Relaxed structures from a DFT study of interstitial C at the (114)[1-10] symmetric tilt grain boundary in C11b WSi2

They can include metastable forms and reference structures, such as a clean host or a free molecule. Learned potentials proposed many of the starting structures, and made any amorphous part.

A periodic cell (CSi96W48), relaxed in r2SCAN with the first 24 atoms held:
145
Lattice="6.8128 -5.9878 0 6.8128 5.9878 0 0 0 24.0096" pbc="T T T"
Si 7.663 -3.423 0.211
Si 5.392 2.565 0.211
Si 9.934 2.565 0.211
W 2.41 -1.005 0.593
W 6.952 -1.005 0.593
W 11.494 -1.005 0.593
Si 2.732 1.498 1.086
Si 7.274 1.498 1.086
Si 11.815 1.498 1.086
Si 4.811 -1.777 1.706
Si 9.353 -1.777 1.706
Si 7.082 4.211 1.706
Si 1.899 0.114 22.129
Si 6.441 0.114 22.129
Si 10.982 0.114 22.129
Si 6.487 -2.533 22.416
Si 4.215 3.455 22.416
Si 8.757 3.455 22.416
W 6.388 -5.093 22.952
W 4.117 0.895 22.952
W 8.659 0.895 22.952
Si 4.546 -1.522 23.356
Si 9.088 -1.522 23.356
Si 6.817 4.466 23.356
W 7.205 -5.241 2.113
W 4.933 0.748 2.115
W 9.475 0.748 2.113
Si 7.105 -2.684 2.589
Si 4.835 3.304 2.591
Si 9.375 3.305 2.591
Si 2.619 -0.1 3.072
Si 7.161 -0.1 3.071
Si 11.702 -0.102 3.068
W 4.87 -3.525 3.563
W 9.412 -3.525 3.567
W 7.14 2.464 3.568
Si 4.883 -0.94 4.095
Si 9.426 -0.941 4.093
Si 7.154 5.05 4.099
Si 7.146 -4.377 4.539
Si 4.874 1.611 4.544
Si 9.416 1.612 4.541
W 2.615 -1.807 5.06
W 7.155 -1.805 5.06
W 4.883 4.176 5.057
Si 11.691 0.749 5.546
Si 2.609 0.754 5.561
Si 7.151 0.758 5.556
Si 4.88 -2.662 6.027
Si 9.427 -2.66 6.036
Si 7.15 3.329 6.035
W 0.339 -0.086 6.529
W 4.883 -0.089 6.533
W 9.423 -0.088 6.521
Si 7.149 -3.534 7.017
Si 9.418 2.489 7.043
Si 4.881 2.481 7.053
Si 2.603 -0.92 7.54
Si 7.155 -0.926 7.523
Si 11.689 -0.936 7.53
W 2.6 1.625 8.028
W 7.159 1.628 8.025
W 11.707 1.616 7.995
Si 4.866 -1.789 8.497
Si 9.404 -1.779 8.505
Si 7.122 4.23 8.515
Si 9.449 0.765 8.948
Si 7.171 -5.201 9.006
Si 4.911 0.745 8.969
W 7.109 -2.605 9.53
W 4.833 3.318 9.478
W 9.376 3.35 9.483
Si 11.759 -0.151 10.11
Si 7.236 -0.045 10.109
Si 2.649 -0.123 10.16
Si 4.724 -3.568 10.363
Si 9.386 -3.465 10.424
Si 7.123 2.557 10.408
W 5.083 -1.017 10.917
W 9.552 -0.885 10.912
W 7.241 5.095 10.951
Si 4.51 1.412 11.322
Si 9.042 1.517 11.342
Si 6.728 -4.4 11.426
C 6.649 -2.489 11.684
Si 3.648 -2.564 12.208
Si 5.939 3.426 12.205
Si 8.443 -2.489 12.344
W 2.053 1.032 12.641
W 6.612 1.037 12.621
W 11.123 0.992 12.631
Si 1.814 -1.483 13.111
Si 10.915 -1.495 13.115
Si 6.411 -1.418 13.186
Si 4.249 1.803 13.685
Si 8.78 1.774 13.717
Si 6.496 -4.261 13.759
W 4.17 -0.739 14.1
W 6.421 5.227 14.131
W 8.732 -0.728 14.156
Si 4.23 -3.297 14.595
Si 8.772 -3.313 14.637
Si 6.502 2.691 14.614
Si 1.927 0.104 15.09
Si 6.479 0.138 15.122
Si 11.018 0.108 15.103
W 6.476 -2.461 15.562
W 4.203 3.522 15.59
W 8.752 3.536 15.581
Si 6.47 -5.055 16.129
Si 4.196 0.953 16.105
Si 8.746 0.957 16.123
Si 4.205 -1.61 16.549
Si 8.747 -1.609 16.57
Si 6.477 4.373 16.565
W 8.736 -4.18 17.081
W 6.468 1.812 17.081
W 11.012 1.81 17.075
Si 1.932 -0.756 17.576
Si 6.47 -0.755 17.579
Si 11.011 -0.756 17.581
Si 6.471 -3.332 18.055
Si 4.2 2.657 18.058
Si 8.742 2.66 18.056
W 4.199 0.084 18.536
W 8.74 0.085 18.546
W 13.282 0.082 18.544
Si 4.198 -2.487 19.068
Si 8.74 -2.489 19.074
Si 6.468 3.501 19.074
Si 1.93 0.923 19.554
Si 6.473 0.925 19.554
Si 11.014 0.926 19.552
W 1.925 -1.627 20.037
W 6.466 -1.627 20.034
W 11.008 -1.628 20.039
Si 6.482 -4.222 20.527
Si 4.211 1.765 20.527
Si 8.754 1.766 20.527
Si 4.179 -0.766 20.985
Si 8.721 -0.766 20.987
Si 6.45 5.221 20.988
W 4.234 -3.345 21.503
W 8.775 -3.347 21.505
W 6.504 2.641 21.505

A periodic cell (CSi96W48), relaxed in r2SCAN with the first 24 atoms held:
145
Lattice="6.8128 -5.9878 0 6.8128 5.9878 0 0 0 24.0096" pbc="T T T"
Si 7.663 -3.423 0.211
Si 5.392 2.565 0.211
Si 9.934 2.565 0.211
W 2.41 -1.005 0.593
W 6.952 -1.005 0.593
W 11.494 -1.005 0.593
Si 2.732 1.498 1.086
Si 7.274 1.498 1.086
Si 11.815 1.498 1.086
Si 4.811 -1.777 1.706
Si 9.353 -1.777 1.706
Si 7.082 4.211 1.706
Si 1.899 0.114 22.129
Si 6.441 0.114 22.129
Si 10.982 0.114 22.129
Si 6.487 -2.533 22.416
Si 4.215 3.455 22.416
Si 8.757 3.455 22.416
W 6.388 -5.093 22.952
W 4.117 0.895 22.952
W 8.659 0.895 22.952
Si 4.546 -1.522 23.356
Si 9.088 -1.522 23.356
Si 6.817 4.466 23.356
W 7.217 -5.237 2.104
W 4.947 0.749 2.101
W 9.489 0.75 2.104
Si 7.115 -2.681 2.587
Si 4.844 3.307 2.582
Si 9.386 3.305 2.583
Si 2.633 -0.102 3.058
Si 7.175 -0.1 3.065
Si 11.718 -0.098 3.064
W 4.885 -3.523 3.559
W 9.428 -3.525 3.55
W 7.158 2.463 3.554
Si 4.905 -0.941 4.081
Si 9.446 -0.936 4.087
Si 7.176 5.053 4.085
Si 7.165 -4.371 4.534
Si 4.899 1.611 4.523
Si 9.436 1.613 4.534
W 2.64 -1.81 5.037
W 7.177 -1.806 5.048
W 4.913 4.182 5.031
Si 2.635 0.756 5.521
Si 7.18 0.756 5.545
Si 11.718 0.759 5.548
Si 4.909 -2.661 6.028
Si 9.45 -2.656 6.009
Si 7.185 3.33 6.015
W 0.374 -0.08 6.507
W 4.918 -0.093 6.5
W 9.45 -0.081 6.508
Si 7.182 -3.501 7.044
Si 4.921 2.491 6.997
Si 9.458 2.48 7.039
Si 2.652 -0.941 7.481
Si 7.187 -0.933 7.535
Si 11.728 -0.904 7.497
W 2.645 1.616 7.937
W 7.204 1.616 8.005
W 11.726 1.637 8.025
Si 4.906 -1.779 8.512
Si 9.455 -1.781 8.47
Si 7.182 4.225 8.472
Si 4.954 0.764 8.88
Si 7.195 -5.218 8.972
Si 9.479 0.742 8.965
W 4.939 3.373 9.374
W 7.17 -2.672 9.517
W 9.416 3.337 9.473
Si 2.582 -0.148 9.923
Si 7.217 -0.145 10.142
Si 11.755 -0.121 10.119
Si 9.553 -3.495 10.325
Si 4.88 -3.433 10.426
Si 7.171 2.561 10.4
W 9.556 -0.973 10.928
W 4.934 -0.827 10.946
W 7.241 5.058 10.93
Si 4.88 1.697 11.159
C 3.242 0.908 11.305
Si 9.05 1.445 11.333
Si 6.759 -4.511 11.389
Si 8.238 -2.647 12.183
Si 3.663 -2.547 12.213
Si 6.111 3.453 12.365
W 11.124 1.016 12.637
W 6.623 1.005 12.662
W 1.876 0.92 12.879
Si 1.785 -1.545 13.144
Si 6.346 -1.511 13.076
Si 10.887 -1.538 13.089
Si 4.166 1.757 13.689
Si 8.797 1.778 13.714
Si 6.441 -4.197 13.755
W 4.134 -0.764 14.146
W 8.669 -0.762 14.117
W 6.376 5.232 14.151
Si 4.203 -3.302 14.629
Si 8.71 -3.314 14.663
Si 6.47 2.65 14.671
Si 6.438 0.077 15.11
Si 10.967 0.09 15.096
Si 1.896 0.077 15.192
W 6.435 -2.461 15.618
W 4.172 3.512 15.594
W 8.719 3.51 15.614
Si 6.435 -5.046 16.145
Si 4.167 0.946 16.123
Si 8.712 0.927 16.12
Si 4.178 -1.618 16.58
Si 8.717 -1.622 16.575
Si 6.441 4.366 16.583
W 8.708 -4.192 17.129
W 6.444 1.797 17.097
W 10.979 1.798 17.093
Si 1.903 -0.77 17.608
Si 6.447 -0.764 17.59
Si 10.986 -0.767 17.583
Si 6.443 -3.334 18.073
Si 8.72 2.647 18.072
Si 4.176 2.651 18.069
W 4.178 0.078 18.558
W 8.72 0.078 18.554
W 13.258 0.074 18.56
Si 4.179 -2.495 19.082
Si 8.721 -2.493 19.086
Si 6.451 3.491 19.084
Si 1.912 0.919 19.572
Si 6.457 0.916 19.566
Si 10.996 0.918 19.562
W 6.451 -1.632 20.05
W 10.996 -1.632 20.047
W 1.91 -1.634 20.052
Si 6.468 -4.226 20.534
Si 4.199 1.763 20.532
Si 8.741 1.761 20.532
Si 4.169 -0.769 20.993
Si 8.712 -0.77 20.992
Si 6.439 5.218 20.995
W 8.767 -3.35 21.519
W 4.225 -3.35 21.516
W 6.497 2.637 21.516

A periodic cell (CSi96W48), relaxed in r2SCAN with the first 24 atoms held:
145
Lattice="6.8128 -5.9878 0 6.8128 5.9878 0 0 0 24.0096" pbc="T T T"
Si 7.663 -3.423 0.211
Si 5.392 2.565 0.211
Si 9.934 2.565 0.211
W 2.41 -1.005 0.593
W 6.952 -1.005 0.593
W 11.494 -1.005 0.593
Si 2.732 1.498 1.086
Si 7.274 1.498 1.086
Si 11.815 1.498 1.086
Si 4.811 -1.777 1.706
Si 9.353 -1.777 1.706
Si 7.082 4.211 1.706
Si 1.899 0.114 22.129
Si 6.441 0.114 22.129
Si 10.982 0.114 22.129
Si 6.487 -2.533 22.416
Si 4.215 3.455 22.416
Si 8.757 3.455 22.416
W 6.388 -5.093 22.952
W 4.117 0.895 22.952
W 8.659 0.895 22.952
Si 4.546 -1.522 23.356
Si 9.088 -1.522 23.356
Si 6.817 4.466 23.356
W 7.204 -5.244 2.114
W 4.933 0.744 2.113
W 9.474 0.744 2.113
Si 7.105 -2.688 2.59
Si 4.833 3.3 2.588
Si 9.375 3.299 2.587
Si 2.617 -0.105 3.069
Si 7.16 -0.105 3.069
Si 11.701 -0.106 3.067
W 4.869 -3.532 3.564
W 9.411 -3.531 3.568
W 7.139 2.457 3.566
Si 4.883 -0.948 4.092
Si 9.424 -0.947 4.094
Si 7.152 5.041 4.095
Si 7.144 -4.384 4.542
Si 4.873 1.602 4.539
Si 9.413 1.603 4.539
W 2.613 -1.819 5.052
W 7.154 -1.819 5.056
W 4.882 4.166 5.056
Si 11.692 0.74 5.549
Si 2.605 0.744 5.555
Si 7.149 0.744 5.556
Si 4.881 -2.676 6.022
Si 9.42 -2.674 6.032
Si 7.148 3.317 6.029
W 0.34 -0.097 6.523
W 4.876 -0.101 6.524
W 9.423 -0.102 6.519
Si 4.878 2.469 7.042
Si 9.417 2.465 7.04
Si 7.153 -3.514 7.05
Si 2.606 -0.959 7.507
Si 7.15 -0.939 7.53
Si 11.69 -0.939 7.518
W 2.604 1.591 8.045
W 7.158 1.61 8.023
W 11.692 1.606 8.017
Si 4.864 -1.813 8.477
Si 9.401 -1.789 8.499
Si 7.13 4.204 8.503
Si 4.915 0.745 8.936
Si 7.135 -5.235 8.969
Si 9.448 0.736 8.962
W 7.111 -2.659 9.484
W 4.84 3.309 9.458
W 9.388 3.309 9.476
Si 2.57 -0.19 10.021
Si 7.221 -0.125 10.101
Si 11.723 -0.138 10.113
Si 4.855 -3.498 10.391
Si 9.401 -3.455 10.41
Si 7.116 2.545 10.426
W 4.968 -0.917 10.932
W 9.522 -0.932 10.921
W 7.194 5.082 10.933
Si 9.036 1.458 11.338
Si 4.729 1.645 11.313
Si 6.783 -4.479 11.372
C 3.577 0.085 11.826
Si 3.613 -2.627 12.165
Si 8.229 -2.556 12.233
Si 6.089 3.475 12.356
W 6.666 1.044 12.649
W 11.173 1.011 12.61
W 2.065 1.017 12.667
Si 1.766 -1.552 13.12
Si 6.382 -1.493 13.109
Si 10.911 -1.509 13.073
Si 6.455 -4.158 13.723
Si 8.808 1.8 13.714
Si 4.301 1.863 13.715
W 4.147 -0.705 14.048
W 8.718 -0.726 14.125
W 6.439 5.279 14.144
Si 4.236 -3.274 14.606
Si 8.775 -3.273 14.637
Si 6.528 2.694 14.658
Si 1.926 0.128 15.103
Si 6.475 0.11 15.097
Si 11.009 0.116 15.087
W 6.473 -2.434 15.588
W 4.212 3.547 15.593
W 8.765 3.554 15.584
Si 6.471 -5.023 16.123
Si 4.195 0.96 16.106
Si 8.747 0.959 16.114
Si 4.207 -1.6 16.571
Si 8.753 -1.592 16.568
Si 6.48 4.395 16.573
W 8.741 -4.164 17.076
W 6.47 1.819 17.079
W 11.011 1.825 17.072
Si 1.93 -0.744 17.584
Si 6.474 -0.742 17.58
Si 11.016 -0.741 17.581
Si 6.471 -3.318 18.061
Si 4.203 2.672 18.057
Si 8.745 2.665 18.061
W 4.2 0.097 18.533
W 8.741 0.095 18.541
W 13.285 0.095 18.543
Si 4.199 -2.48 19.073
Si 8.742 -2.478 19.075
Si 6.471 3.507 19.075
Si 1.932 0.932 19.555
Si 6.474 0.93 19.558
Si 11.016 0.932 19.553
W 1.927 -1.62 20.037
W 6.467 -1.621 20.038
W 11.011 -1.621 20.037
Si 6.483 -4.218 20.529
Si 4.213 1.771 20.527
Si 8.755 1.77 20.529
Si 4.181 -0.762 20.987
Si 8.724 -0.761 20.987
Si 6.451 5.226 20.988
W 4.234 -3.343 21.503
W 8.777 -3.343 21.503
W 6.505 2.644 21.504

A periodic cell (CSi96W48), relaxed in r2SCAN with the first 24 atoms held:
145
Lattice="6.8128 -5.9878 0 6.8128 5.9878 0 0 0 24.0096" pbc="T T T"
Si 7.663 -3.423 0.211
Si 5.392 2.565 0.211
Si 9.934 2.565 0.211
W 2.41 -1.005 0.593
W 6.952 -1.005 0.593
W 11.494 -1.005 0.593
Si 2.732 1.498 1.086
Si 7.274 1.498 1.086
Si 11.815 1.498 1.086
Si 4.811 -1.777 1.706
Si 9.353 -1.777 1.706
Si 7.082 4.211 1.706
Si 1.899 0.114 22.129
Si 6.441 0.114 22.129
Si 10.982 0.114 22.129
Si 6.487 -2.533 22.416
Si 4.215 3.455 22.416
Si 8.757 3.455 22.416
W 6.388 -5.093 22.952
W 4.117 0.895 22.952
W 8.659 0.895 22.952
Si 4.546 -1.522 23.356
Si 9.088 -1.522 23.356
Si 6.817 4.466 23.356
W 7.199 -5.246 2.109
W 4.929 0.742 2.108
W 9.471 0.742 2.11
Si 7.1 -2.691 2.585
Si 4.83 3.298 2.588
Si 9.372 3.297 2.587
Si 2.612 -0.108 3.066
Si 7.154 -0.109 3.066
Si 11.696 -0.109 3.067
W 4.863 -3.535 3.561
W 9.405 -3.534 3.561
W 7.135 2.453 3.562
Si 4.874 -0.951 4.089
Si 9.418 -0.951 4.091
Si 7.146 5.037 4.092
Si 7.136 -4.39 4.535
Si 4.866 1.6 4.537
Si 9.408 1.598 4.537
W 2.603 -1.825 5.05
W 7.146 -1.825 5.048
W 4.875 4.164 5.053
Si 2.598 0.735 5.545
Si 7.14 0.738 5.546
Si 11.681 0.736 5.55
Si 4.867 -2.679 6.024
Si 9.412 -2.679 6.023
Si 7.141 3.308 6.025
W 0.328 -0.109 6.517
W 4.87 -0.106 6.508
W 9.409 -0.109 6.521
Si 7.133 -3.541 7.025
Si 4.869 2.467 7.046
Si 9.411 2.461 7.039
Si 7.132 -0.956 7.509
Si 11.68 -0.951 7.527
Si 2.594 -0.949 7.522
W 2.595 1.602 8.008
W 7.134 1.593 8.011
W 11.68 1.591 8.011
Si 4.844 -1.799 8.482
Si 9.395 -1.804 8.483
Si 7.122 4.186 8.498
Si 4.873 0.74 8.948
Si 7.162 -5.259 8.96
Si 9.428 0.727 8.962
W 7.092 -2.701 9.466
W 4.833 3.316 9.49
W 9.366 3.304 9.458
Si 7.143 -0.144 10.039
Si 11.704 -0.167 10.109
Si 2.621 -0.148 10.116
Si 4.818 -3.478 10.392
Si 9.424 -3.508 10.361
Si 7.129 2.479 10.392
W 9.435 -0.957 10.939
W 4.917 -0.92 10.884
W 7.238 5.023 10.932
Si 6.675 -4.619 11.336
Si 9.087 1.501 11.318
Si 4.504 1.47 11.37
Si 7.995 -2.724 11.941
Si 3.696 -2.558 12.229
Si 5.96 3.369 12.217
C 7.857 -0.932 12.471
W 2.05 1.039 12.627
W 11.153 1.03 12.635
W 6.647 0.916 12.663
Si 6.165 -1.637 13.019
Si 1.826 -1.479 13.09
Si 10.955 -1.51 13.129
Si 6.526 -4.17 13.696
Si 4.243 1.796 13.712
Si 8.83 1.828 13.704
W 4.153 -0.72 14.129
W 6.45 5.265 14.114
W 8.817 -0.663 14.226
Si 4.24 -3.286 14.625
Si 8.793 -3.254 14.596
Si 6.515 2.691 14.618
Si 1.93 0.128 15.088
Si 6.477 0.104 15.131
Si 11.078 0.136 15.114
W 6.493 -2.433 15.568
W 4.23 3.544 15.593
W 8.751 3.548 15.579
Si 6.496 -5.019 16.11
Si 4.205 0.965 16.117
Si 8.753 0.995 16.147
Si 4.218 -1.591 16.561
Si 8.764 -1.602 16.603
Si 6.488 4.397 16.562
W 8.749 -4.161 17.072
W 6.476 1.824 17.079
W 11.034 1.835 17.084
Si 1.938 -0.742 17.579
Si 6.481 -0.745 17.587
Si 11.027 -0.735 17.589
Si 6.484 -3.316 18.062
Si 4.206 2.67 18.064
Si 8.752 2.677 18.062
W 4.205 0.097 18.541
W 13.294 0.099 18.541
W 8.751 0.097 18.559
Si 4.206 -2.477 19.076
Si 8.749 -2.48 19.081
Si 6.477 3.512 19.075
Si 1.938 0.933 19.553
Si 6.477 0.933 19.559
Si 11.024 0.935 19.558
W 1.932 -1.618 20.038
W 6.473 -1.619 20.04
W 11.015 -1.62 20.042
Si 6.488 -4.216 20.529
Si 4.216 1.771 20.529
Si 8.759 1.773 20.531
Si 4.184 -0.76 20.988
Si 8.725 -0.76 20.992
Si 6.456 5.228 20.987
W 4.237 -3.342 21.507
W 8.779 -3.343 21.506
W 6.507 2.646 21.505

A periodic cell (CSi96W48), relaxed in r2SCAN with the first 24 atoms held:
145
Lattice="6.8128 -5.9878 0 6.8128 5.9878 0 0 0 24.0096" pbc="T T T"
Si 7.663 -3.423 0.211
Si 5.392 2.565 0.211
Si 9.934 2.565 0.211
W 2.41 -1.005 0.593
W 6.952 -1.005 0.593
W 11.494 -1.005 0.593
Si 2.732 1.498 1.086
Si 7.274 1.498 1.086
Si 11.815 1.498 1.086
Si 4.811 -1.777 1.706
Si 9.353 -1.777 1.706
Si 7.082 4.211 1.706
Si 1.899 0.114 22.129
Si 6.441 0.114 22.129
Si 10.982 0.114 22.129
Si 6.487 -2.533 22.416
Si 4.215 3.455 22.416
Si 8.757 3.455 22.416
W 6.388 -5.093 22.952
W 4.117 0.895 22.952
W 8.659 0.895 22.952
Si 4.546 -1.522 23.356
Si 9.088 -1.522 23.356
Si 6.817 4.466 23.356
W 7.205 -5.241 2.111
W 4.935 0.747 2.111
W 9.476 0.747 2.113
Si 7.105 -2.685 2.591
Si 4.835 3.304 2.588
Si 9.377 3.301 2.588
Si 2.62 -0.104 3.065
Si 7.161 -0.103 3.07
Si 11.703 -0.101 3.07
W 4.87 -3.526 3.566
W 9.414 -3.527 3.561
W 7.143 2.46 3.564
Si 4.885 -0.943 4.094
Si 9.426 -0.94 4.097
Si 7.156 5.048 4.092
Si 7.145 -4.376 4.541
Si 4.877 1.609 4.538
Si 9.417 1.608 4.543
W 2.616 -1.815 5.05
W 7.156 -1.81 5.061
W 4.886 4.178 5.051
Si 2.612 0.746 5.536
Si 7.151 0.75 5.556
Si 11.693 0.751 5.558
Si 4.881 -2.666 6.035
Si 9.424 -2.661 6.024
Si 7.155 3.324 6.026
W 0.343 -0.088 6.514
W 4.885 -0.095 6.524
W 9.422 -0.092 6.532
Si 4.888 2.488 7.034
Si 9.424 2.476 7.05
Si 7.149 -3.514 7.05
Si 2.612 -0.942 7.508
Si 7.149 -0.938 7.539
Si 11.697 -0.923 7.526
W 2.61 1.612 7.981
W 7.151 1.614 8.015
W 11.7 1.62 8.032
Si 4.872 -1.786 8.515
Si 9.414 -1.775 8.505
Si 7.153 4.213 8.487
Si 4.897 0.771 8.943
Si 7.162 -5.228 8.966
Si 9.434 0.761 8.981
W 9.398 3.33 9.475
W 4.866 3.352 9.452
W 7.131 -2.67 9.554
Si 2.615 -0.128 10.013
Si 7.151 -0.134 10.09
Si 11.705 -0.147 10.136
Si 9.502 -3.523 10.309
Si 4.868 -3.47 10.422
Si 7.137 2.533 10.401
W 4.885 -0.869 10.928
W 7.251 5.061 10.906
W 9.443 -0.929 10.967
Si 9.087 1.523 11.349
Si 4.673 1.577 11.31
Si 6.811 -4.572 11.385
Si 8.278 -2.783 12.071
Si 3.672 -2.58 12.213
Si 6.008 3.465 12.256
W 2.359 0.882 12.454
W 6.77 1.048 12.564
W 11.193 1.029 12.628
Si 6.22 -1.289 12.966
Si 1.799 -1.54 13.085
Si 10.88 -1.508 13.062
C 7.367 -2.544 13.684
Si 4.385 1.774 13.669
Si 8.856 1.759 13.743
Si 6.427 -4.248 13.77
W 4.114 -0.757 14.139
W 6.439 5.239 14.138
W 8.698 -0.73 14.187
Si 8.949 -3.426 14.538
Si 4.244 -3.289 14.615
Si 6.564 2.691 14.599
Si 1.893 0.079 15.066
Si 6.435 0.139 15.087
Si 11.004 0.08 15.101
W 4.224 3.511 15.561
W 8.763 3.529 15.595
W 6.436 -2.421 15.656
Si 6.471 -5.041 16.121
Si 4.192 0.934 16.111
Si 8.751 0.946 16.12
Si 4.205 -1.606 16.59
Si 8.761 -1.619 16.58
Si 6.492 4.376 16.562
W 8.741 -4.173 17.026
W 6.465 1.812 17.065
W 11.021 1.811 17.082
Si 1.93 -0.753 17.578
Si 11.019 -0.751 17.579
Si 6.46 -0.746 17.598
Si 4.203 2.661 18.048
Si 6.483 -3.329 18.067
Si 8.743 2.66 18.057
W 4.186 0.098 18.543
W 8.742 0.085 18.541
W 13.285 0.086 18.542
Si 4.197 -2.486 19.08
Si 8.74 -2.491 19.072
Si 6.471 3.498 19.071
Si 1.928 0.922 19.554
Si 6.471 0.927 19.555
Si 11.016 0.924 19.557
W 1.924 -1.625 20.037
W 6.471 -1.626 20.043
W 11.008 -1.627 20.029
Si 6.482 -4.223 20.531
Si 4.212 1.767 20.529
Si 8.754 1.766 20.528
Si 4.18 -0.764 20.989
Si 8.725 -0.765 20.989
Si 6.451 5.221 20.988
W 4.234 -3.346 21.505
W 8.776 -3.345 21.497
W 6.504 2.643 21.502

A slab (CSi96W48), relaxed in r2SCAN with the first 24 atoms held:
145
Lattice="6.8128 -5.9878 0 6.8128 5.9878 0 0 0 37.21" pbc="T T F"
Si 1.984 0.124 16.901
Si 6.526 0.124 16.901
Si 11.068 0.124 16.901
Si 6.538 -2.527 17.208
Si 4.267 3.461 17.208
Si 8.809 3.461 17.208
W 6.48 -5.102 17.763
W 4.209 0.886 17.763
W 8.751 0.886 17.763
Si 4.564 -1.54 18.155
Si 9.106 -1.54 18.155
Si 6.835 4.448 18.155
Si 7.688 -3.392 19.041
Si 5.416 2.596 19.041
Si 9.958 2.596 19.041
W 2.389 -0.975 19.374
W 6.931 -0.975 19.374
W 11.473 -0.975 19.374
Si 2.749 1.519 19.88
Si 7.291 1.519 19.88
Si 11.833 1.519 19.88
Si 4.812 -1.76 20.519
Si 9.355 -1.76 20.519
Si 7.083 4.228 20.519
Si 6.554 -5.511 6.497
Si 4.283 0.476 6.497
Si 8.825 0.477 6.497
W 2.011 0.801 7.521
W 6.553 0.801 7.522
W 11.095 0.801 7.521
Si 1.989 -1.67 7.926
Si 6.531 -1.67 7.926
Si 11.073 -1.67 7.926
Si 6.547 -4.018 8.268
Si 4.276 1.97 8.268
Si 8.818 1.97 8.268
W 4.269 -0.77 8.922
W 8.81 -0.77 8.922
W 6.54 5.218 8.922
Si 4.272 -3.314 9.293
Si 8.814 -3.314 9.293
Si 6.543 2.674 9.293
Si 1.999 0.068 9.887
Si 6.541 0.068 9.887
Si 11.083 0.068 9.887
W 6.542 -2.485 10.414
W 4.271 3.503 10.414
W 8.813 3.503 10.414
Si 6.541 -5.044 10.833
Si 4.27 0.944 10.833
Si 8.812 0.944 10.833
Si 4.27 -1.641 11.351
Si 8.812 -1.641 11.351
Si 6.541 4.347 11.351
W 8.813 -4.192 11.864
W 6.542 1.796 11.864
W 11.084 1.796 11.864
Si 1.999 -0.769 12.36
Si 6.541 -0.769 12.36
Si 11.083 -0.769 12.36
Si 6.542 -3.347 12.845
Si 4.271 2.641 12.845
Si 8.813 2.641 12.845
W 4.27 0.079 13.333
W 8.812 0.079 13.333
W 13.354 0.079 13.333
Si 4.269 -2.494 13.858
Si 8.811 -2.494 13.857
Si 6.54 3.494 13.857
Si 2.001 0.923 14.329
Si 6.542 0.923 14.329
Si 11.084 0.923 14.329
W 1.998 -1.629 14.841
W 6.54 -1.63 14.841
W 11.082 -1.63 14.841
Si 6.549 -4.224 15.323
Si 4.278 1.764 15.323
Si 8.82 1.764 15.323
Si 4.258 -0.766 15.773
Si 8.8 -0.766 15.773
Si 6.529 5.222 15.773
W 4.295 -3.345 16.299
W 8.837 -3.345 16.299
W 6.566 2.643 16.298
W 7.211 -5.219 20.923
W 4.939 0.767 20.924
W 9.481 0.769 20.923
Si 7.103 -2.659 21.406
Si 4.833 3.328 21.404
Si 9.375 3.327 21.408
Si 2.625 -0.077 21.88
Si 7.166 -0.077 21.881
Si 11.707 -0.074 21.881
W 4.871 -3.501 22.372
W 9.413 -3.504 22.368
W 7.143 2.485 22.368
Si 4.886 -0.915 22.924
Si 9.429 -0.912 22.919
Si 7.16 5.074 22.918
Si 7.146 -4.352 23.364
Si 4.878 1.633 23.361
Si 9.419 1.634 23.367
W 2.618 -1.784 23.864
W 7.161 -1.786 23.859
W 4.893 4.203 23.852
Si 2.607 0.774 24.374
Si 7.156 0.77 24.375
Si 11.696 0.777 24.381
Si 9.427 -2.635 24.842
Si 7.162 3.342 24.842
Si 4.888 -2.637 24.859
W 0.345 -0.062 25.354
W 4.884 -0.066 25.362
W 9.429 -0.063 25.355
Si 4.887 2.491 25.849
Si 7.156 -3.501 25.852
Si 9.431 2.489 25.867
Si 2.622 -0.91 26.379
Si 7.153 -0.902 26.39
Si 11.699 -0.914 26.35
W 7.163 1.649 26.795
W 11.699 1.648 26.829
W 2.609 1.658 26.8
Si 4.877 -1.787 27.346
Si 9.437 -1.794 27.319
Si 7.165 4.194 27.305
Si 7.16 -5.184 27.902
Si 4.906 0.837 27.909
Si 9.389 0.807 27.929
W 4.91 3.381 28.244
W 7.154 -2.64 28.296
W 9.415 3.35 28.3
Si 11.708 -0.037 28.814
Si 2.575 0.108 28.942
Si 7.184 0.118 29.062
Si 9.595 -3.54 29.309
Si 7.106 2.444 29.284
Si 4.537 -3.673 29.415
W 9.436 -1.101 29.695
W 4.912 -0.971 29.693
W 7.163 4.913 29.685
C 5.992 -2.802 30.049
Si 2.63 -1.438 30.683
Si 11.713 -1.355 30.733
Si 7.17 -1.583 30.782
